Relaxed crystal structures

AgZnPS4 (Pna21), relaxed in r2SCAN:
{"group": "Pna2_1", "cell": {"a": 12.589, "b": 7.609, "c": 6.117}, "sites": [["Ag", "4a", 0.0731, 0.2195, 0], ["Zn", "4a", 0.1589, 0.4846, 0.4966], ["P", "4a", 0.0952, 0.7314, 0.9945], ["S", "4a", 0.0624, 0.2326, 0.4133], ["S", "4a", 0.113, 0.7482, 0.3295], ["S", "4a", 0.168, 0.9465, 0.8549], ["S", "4a", 0.1696, 0.5099, 0.881]]}

KZnPO4 (Pna21), relaxed in r2SCAN:
{"group": "Pna2_1", "cell": {"a": 8.513, "b": 8.991, "c": 5.305}, "sites": [["K", "4a", 0.0029, 0.236, 0], ["Zn", "4a", 0.1965, 0.5845, 0.0092], ["P", "4a", 0.2087, 0.4238, 0.506], ["O", "4a", 0.0303, 0.4214, 0.48], ["O", "4a", 0.2178, 0.9366, 0.7398], ["O", "4a", 0.235, 0.7815, 0.1404], ["O", "4a", 0.2375, 0.0592, 0.1637]]}

LiH2PO3 (Pna21), relaxed in r2SCAN:
{"group": "Pna2_1", "cell": {"a": 11.033, "b": 5.048, "c": 5.154}, "sites": [["Li", "4a", 0.0796, 0.0141, 0], ["H", "4a", 0.1282, 0.5762, 0.396], ["H", "4a", 0.1599, 0.5013, 0.8632], ["P", "4a", 0.1537, 0.32, 0.4836], ["O", "4a", 0.0693, 0.1218, 0.3614], ["O", "4a", 0.1229, 0.3337, 0.7852], ["O", "4a", 0.2124, 0.771, 0.9414]]}

RbMgPO4 (Pna21), relaxed in r2SCAN:
{"group": "Pna2_1", "cell": {"a": 8.83, "b": 9.331, "c": 5.402}, "sites": [["Rb", "4a", 0.0032, 0.2172, 0], ["Mg", "4a", 0.1858, 0.5805, 0.0164], ["P", "4a", 0.2031, 0.4156, 0.5168], ["O", "4a", 0.0299, 0.4172, 0.5106], ["O", "4a", 0.235, 0.9417, 0.7533], ["O", "4a", 0.2431, 0.77, 0.1168], ["O", "4a", 0.2383, 0.0348, 0.1903]]}

NaCdPO4 (Pnma), relaxed in r2SCAN:
{"group": "Pnma", "cell": {"a": 10.859, "b": 6.512, "c": 5.042}, "sites": [["Na", "4a", 0, 0, 0], ["Cd", "4c", 0.2149, 0.25, 0.4824], ["P", "4c", 0.3975, 0.25, 0.9302], ["O", "4c", 0.0306, 0.25, 0.677], ["O", "4c", 0.3946, 0.25, 0.2339], ["O", "8d", 0.1698, 0.5615, 0.3064]]}
